Relaxed structures from a DFT study of these cases:
- Pd in place of one Si atom in the top plane of the Si-terminated C54-TiSi2(111) surface; axes a < b < c
- Pd in place of one Si atom 0.6 Å below the Si-terminated C54-TiSi2(111) surface; axes a < b < c
- Pd in place of one Si atom 3.1 Å below the Si-terminated C54-TiSi2(111) surface; axes a < b < c
- Pd in place of one Si atom 4.4 Å below the Si-terminated C54-TiSi2(111) surface; axes a < b < c

They can include metastable forms, forms that only their symmetry keeps from distorting, and reference structures, such as a clean host or a free molecule. Many lattices were held, and may come from another functional. Learned potentials proposed many of the starting structures, and made any amorphous part.

A slab (1 Pd, 35 Si and 18 Ti atoms), relaxed in rev-vdW-DF2 with the first 15 atoms held:
54
Lattice="7.6399 0 0 -3.5942 8.9087 0 0 0 24.4" pbc="T T F"
Si 1.923 2.756 5.5
Si -1.822 5.725 5.5
Si 2.073 8.695 5.5
Si 4.988 2.775 6.434
Si 1.243 5.744 6.434
Si -2.502 8.714 6.434
Ti 3.425 0.784 6.756
Ti -0.319 3.754 6.756
Ti 3.576 6.724 6.756
Ti 6.49 0.804 7.689
Ti 2.746 3.773 7.689
Ti -0.999 6.743 7.689
Si 1.183 1.783 8.011
Si 5.079 4.752 8.011
Si 1.334 7.722 8.011
Si 4.258 1.823 8.926
Si 0.512 4.8 8.927
Si 4.41 7.767 8.929
Si -1.107 2.857 9.212
Si 2.79 5.827 9.215
Si -0.953 8.794 9.217
Si 1.949 2.85 10.145
Si -1.805 5.836 10.144
Si 2.104 8.791 10.139
Ti 0.393 0.866 10.51
Ti 4.283 3.827 10.502
Ti 0.537 6.807 10.508
Ti 3.435 0.904 11.418
Ti -0.31 3.878 11.415
Ti 3.595 6.846 11.422
Si 5.779 1.839 11.712
Si 2.038 4.807 11.711
Si -1.704 7.796 11.749
Si 1.258 1.896 12.719
Si 5.129 4.869 12.688
Si 1.386 7.874 12.697
Si 3.51 2.92 13.005
Si -0.243 5.894 12.991
Si 3.664 8.871 13.002
Si -1.043 2.943 13.731
Si 2.821 5.914 13.728
Si -0.91 8.881 13.843
Ti -2.504 6.869 14.326
Ti 5.059 0.983 14.355
Ti 1.272 3.943 14.359
Ti 0.502 1.032 15.141
Ti 4.386 3.991 15.135
Ti 0.651 6.966 15.102
Si -0.97 5.138 15.547
Si 2.961 8.048 15.521
Si 2.835 2.087 15.571
Si -1.086 2.78 16.088
Si 2.761 5.707 16.082
Pd -0.951 8.693 16.263

A slab (1 Pd, 35 Si and 18 Ti atoms), relaxed in rev-vdW-DF2 with the first 15 atoms held:
54
Lattice="7.6399 0 0 -3.5942 8.9087 0 0 0 24.4" pbc="T T F"
Si 1.923 2.756 5.5
Si -1.822 5.725 5.5
Si 2.073 8.695 5.5
Si 4.988 2.775 6.434
Si 1.243 5.744 6.434
Si -2.502 8.714 6.434
Ti 3.425 0.784 6.756
Ti -0.319 3.754 6.756
Ti 3.576 6.724 6.756
Ti 6.49 0.804 7.689
Ti 2.746 3.773 7.689
Ti -0.999 6.743 7.689
Si 1.183 1.783 8.011
Si 5.079 4.752 8.011
Si 1.334 7.722 8.011
Si 4.256 1.816 8.926
Si 0.508 4.803 8.93
Si 4.413 7.766 8.931
Si -1.11 2.86 9.21
Si 2.788 5.831 9.216
Si -0.953 8.789 9.219
Si 1.944 2.847 10.143
Si 2.106 8.789 10.142
Si -1.812 5.85 10.155
Ti 0.395 0.868 10.506
Ti 4.276 3.825 10.49
Ti 0.534 6.811 10.51
Ti 3.437 0.904 11.41
Ti -0.31 3.884 11.42
Ti 3.595 6.845 11.432
Si 5.778 1.84 11.698
Si 2.035 4.803 11.7
Si -1.692 7.817 11.789
Si 1.248 1.897 12.711
Si 5.114 4.834 12.672
Si 1.377 7.884 12.698
Si 3.502 2.912 12.985
Si -0.263 5.901 13.02
Si 3.668 8.882 13.002
Si -1.038 2.935 13.703
Si 2.775 5.902 13.716
Si -0.886 8.882 14.009
Ti -2.556 6.852 14.234
Ti 5.074 0.996 14.321
Ti 1.25 3.944 14.375
Ti 4.372 3.962 15.125
Ti 0.65 7.009 15.141
Ti 0.516 1.032 15.168
Si 2.845 1.953 15.465
Si -1.047 5.229 15.64
Si 2.981 8.055 15.556
Si -1.055 2.836 16.055
Si 2.743 5.693 16.067
Pd -1.533 7.831 16.336

A slab (1 Pd, 35 Si and 18 Ti atoms), relaxed in rev-vdW-DF2 with the first 15 atoms held:
54
Lattice="7.6399 0 0 -3.5942 8.9087 0 0 0 24.4" pbc="T T F"
Si 1.923 2.756 5.5
Si -1.822 5.725 5.5
Si 2.073 8.695 5.5
Si 4.988 2.775 6.434
Si 1.243 5.744 6.434
Si -2.502 8.714 6.434
Ti 3.425 0.784 6.756
Ti -0.319 3.754 6.756
Ti 3.576 6.724 6.756
Ti 6.49 0.804 7.689
Ti 2.746 3.773 7.689
Ti -0.999 6.743 7.689
Si 1.183 1.783 8.011
Si 5.079 4.752 8.011
Si 1.334 7.722 8.011
Si 4.26 1.822 8.927
Si 0.508 4.796 8.925
Si 4.41 7.766 8.929
Si -1.107 2.861 9.206
Si 2.788 5.829 9.211
Si -0.955 8.794 9.223
Si 1.952 2.841 10.149
Si 2.105 8.79 10.137
Si -1.818 5.851 10.161
Ti 0.395 0.869 10.503
Ti 4.277 3.832 10.496
Ti 0.528 6.799 10.494
Ti 3.438 0.894 11.427
Ti -0.319 3.888 11.421
Ti 3.592 6.841 11.433
Si 5.785 1.852 11.676
Si 2.031 4.798 11.695
Si -1.711 7.819 11.798
Si 1.224 1.916 12.712
Si 5.117 4.858 12.702
Si 1.38 7.817 12.664
Si 3.492 2.908 13.014
Si -0.264 5.896 13.009
Si 3.655 8.893 13.006
Si -1.066 2.962 13.749
Si 2.783 5.898 13.7
Si -0.95 8.871 14.028
Ti 5.017 0.948 14.115
Ti -2.556 6.887 14.309
Ti 1.281 3.931 14.402
Ti 0.656 7.025 15.103
Ti 0.481 1.099 15.174
Ti 4.399 3.948 15.155
Si 2.909 1.894 15.566
Si -1.005 5.245 15.558
Si 2.927 8.142 15.696
Si 2.826 5.762 16.043
Si -0.887 2.996 16.191
Pd 5.198 1.239 16.531

A slab (1 Pd, 35 Si and 18 Ti atoms), relaxed in rev-vdW-DF2 with the first 15 atoms held:
54
Lattice="7.6399 0 0 -3.5942 8.9087 0 0 0 24.4" pbc="T T F"
Si 1.923 2.756 5.5
Si -1.822 5.725 5.5
Si 2.073 8.695 5.5
Si 4.988 2.775 6.434
Si 1.243 5.744 6.434
Si -2.502 8.714 6.434
Ti 3.425 0.784 6.756
Ti -0.319 3.754 6.756
Ti 3.576 6.724 6.756
Ti 6.49 0.804 7.689
Ti 2.746 3.773 7.689
Ti -0.999 6.743 7.689
Si 1.183 1.783 8.011
Si 5.079 4.752 8.011
Si 1.334 7.722 8.011
Si 4.258 1.832 8.928
Si 0.513 4.796 8.928
Si 4.408 7.768 8.929
Si -1.1 2.855 9.214
Si 2.789 5.829 9.213
Si -0.952 8.796 9.216
Si 1.946 2.851 10.135
Si -1.797 5.829 10.139
Si 2.093 8.8 10.141
Ti 0.387 0.857 10.518
Ti 4.282 3.839 10.507
Ti 0.54 6.801 10.51
Ti 3.444 0.906 11.421
Ti -0.318 3.886 11.41
Ti 3.589 6.843 11.423
Si 5.79 1.849 11.732
Si 2.034 4.805 11.719
Si -1.704 7.781 11.726
Si 1.238 1.932 12.681
Si 5.128 4.904 12.711
Si 1.387 7.851 12.705
Si 3.516 2.94 12.989
Si -0.217 5.899 13.003
Si 3.653 8.871 12.999
Si 2.818 5.899 13.733
Si -0.902 8.902 13.745
Si -1.055 2.976 13.768
Ti 5.028 0.972 14.321
Ti 1.288 3.914 14.353
Ti -2.507 6.946 14.383
Ti 0.51 1.012 15.094
Ti 4.386 3.99 15.145
Ti 0.71 6.965 15.136
Si 2.802 2.094 15.513
Si -0.917 5.044 15.458
Si 6.418 2.596 16.119
Si 2.972 5.946 16.069
Si -0.958 8.652 16.112
Pd 2.866 8.346 16.205

A slab (1 Pd, 35 Si and 18 Ti atoms), relaxed in rev-vdW-DF2 with the first 15 atoms held:
54
Lattice="7.6399 0 0 -3.5942 8.9087 0 0 0 24.4" pbc="T T F"
Si 1.923 2.756 5.5
Si -1.822 5.725 5.5
Si 2.073 8.695 5.5
Si 4.988 2.775 6.434
Si 1.243 5.744 6.434
Si -2.502 8.714 6.434
Ti 3.425 0.784 6.756
Ti -0.319 3.754 6.756
Ti 3.576 6.724 6.756
Ti 6.49 0.804 7.689
Ti 2.746 3.773 7.689
Ti -0.999 6.743 7.689
Si 1.183 1.783 8.011
Si 5.079 4.752 8.011
Si 1.334 7.722 8.011
Si 4.259 1.83 8.932
Si 0.518 4.795 8.926
Si 4.403 7.757 8.926
Si -1.104 2.864 9.201
Si 2.791 5.824 9.224
Si -0.962 8.799 9.21
Si -1.802 5.828 10.149
Si 2.101 8.78 10.142
Si 1.928 2.887 10.163
Ti 0.386 0.858 10.488
Ti 4.275 3.849 10.501
Ti 0.535 6.796 10.499
Ti 3.438 0.903 11.415
Ti -0.309 3.89 11.416
Ti 3.587 6.827 11.443
Si 5.796 1.853 11.667
Si -1.72 7.787 11.716
Si 2.034 4.848 11.818
Si 1.203 1.886 12.691
Si 5.111 4.896 12.714
Si 1.382 7.792 12.696
Si 3.459 2.947 12.96
Si -0.236 5.894 12.997
Si 3.626 8.863 12.973
Si -1.096 2.966 13.75
Si -0.931 8.887 13.767
Ti 4.967 1.008 14.088
Si 2.826 5.864 14.134
Ti 1.222 3.876 14.317
Ti -2.452 6.926 14.353
Ti 4.369 3.9 15.118
Ti 0.437 0.951 15.152
Ti 0.578 6.947 15.163
Si 2.751 2.039 15.529
Si -0.973 5.017 15.506
Si 2.887 7.963 15.473
Si 6.482 2.675 16.141
Si -1.064 8.602 16.189
Pd 4.895 0.765 16.529

A slab (1 Pd, 35 Si and 18 Ti atoms), relaxed in rev-vdW-DF2 with the first 15 atoms held:
54
Lattice="7.6399 0 0 -3.5942 8.9087 0 0 0 24.4" pbc="T T F"
Si 1.923 2.756 5.5
Si -1.822 5.725 5.5
Si 2.073 8.695 5.5
Si 4.988 2.775 6.434
Si 1.243 5.744 6.434
Si -2.502 8.714 6.434
Ti 3.425 0.784 6.756
Ti -0.319 3.754 6.756
Ti 3.576 6.724 6.756
Ti 6.49 0.804 7.689
Ti 2.746 3.773 7.689
Ti -0.999 6.743 7.689
Si 1.183 1.783 8.011
Si 5.079 4.752 8.011
Si 1.334 7.722 8.011
Si 4.254 1.836 8.927
Si 0.5 4.792 8.924
Si 4.414 7.759 8.928
Si -1.108 2.848 9.233
Si 2.776 5.816 9.184
Si -0.945 8.792 9.229
Si 1.954 2.855 10.148
Si -1.802 5.841 10.15
Si 2.11 8.779 10.173
Ti 0.404 0.877 10.482
Ti 4.282 3.851 10.512
Ti 0.533 6.798 10.511
Ti 3.447 0.921 11.438
Ti -0.315 3.873 11.433
Ti 3.567 6.78 11.363
Si 2.016 4.802 11.719
Si 5.838 1.769 11.795
Si -1.781 7.826 11.77
Si 1.257 1.926 12.746
Si 5.155 4.899 12.709
Si 1.369 7.875 12.696
Si 3.532 2.951 13.014
Si -0.227 5.929 12.996
Pd 3.645 8.892 13.035
Si 2.888 5.928 13.727
Si 2.641 0.018 13.759
Si -0.992 2.914 13.801
Ti 4.972 1.002 14.428
Ti 1.318 3.967 14.384
Ti -2.411 6.879 14.445
Ti 4.411 4.027 15.152
Ti 0.644 6.95 15.164
Ti 0.542 1.129 15.279
Si 2.986 8.079 15.34
Si 2.828 2.171 15.548
Si -0.909 5.046 15.489
Si 2.809 5.784 16.094
Si -0.915 8.726 16.106
Si 6.46 2.736 16.169

A slab (1 Pd, 35 Si and 18 Ti atoms), relaxed in rev-vdW-DF2 with the first 15 atoms held:
54
Lattice="7.6399 0 0 -3.5942 8.9087 0 0 0 24.4" pbc="T T F"
Si 1.923 2.756 5.5
Si -1.822 5.725 5.5
Si 2.073 8.695 5.5
Si 4.988 2.775 6.434
Si 1.243 5.744 6.434
Si -2.502 8.714 6.434
Ti 3.425 0.784 6.756
Ti -0.319 3.754 6.756
Ti 3.576 6.724 6.756
Ti 6.49 0.804 7.689
Ti 2.746 3.773 7.689
Ti -0.999 6.743 7.689
Si 1.183 1.783 8.011
Si 5.079 4.752 8.011
Si 1.334 7.722 8.011
Si 4.253 1.828 8.933
Si 0.515 4.795 8.933
Si 4.387 7.751 8.936
Si -1.1 2.832 9.191
Si -0.965 8.806 9.214
Si 2.773 5.768 9.316
Si 1.925 2.898 10.148
Si -1.796 5.857 10.138
Si 2.099 8.795 10.148
Ti 0.398 0.851 10.516
Ti 4.325 3.835 10.51
Ti 0.555 6.804 10.514
Ti 3.44 0.93 11.425
Ti -0.398 3.86 11.378
Ti 3.642 6.894 11.445
Si 5.776 1.829 11.743
Si -1.663 7.793 11.763
Pd 2.026 4.666 11.966
Si 1.259 2.015 12.673
Si 5.158 4.937 12.737
Si 1.438 7.866 12.726
Si 3.55 2.97 13.027
Si -0.088 5.873 12.992
Si 3.715 8.907 13.015
Si 2.757 0.003 13.785
Si -1.011 2.962 13.762
Si 2.902 5.976 13.792
Ti 5.073 0.986 14.398
Ti -2.416 6.952 14.4
Ti 1.303 3.922 14.592
Ti 0.528 1.044 15.154
Ti 4.411 3.983 15.193
Ti 0.663 7 15.183
Si 2.851 2.068 15.503
Si -0.921 5.085 15.459
Si 2.99 8.048 15.518
Si -1.077 2.763 16.127
Si 2.815 5.723 16.141
Si -0.98 8.667 16.152
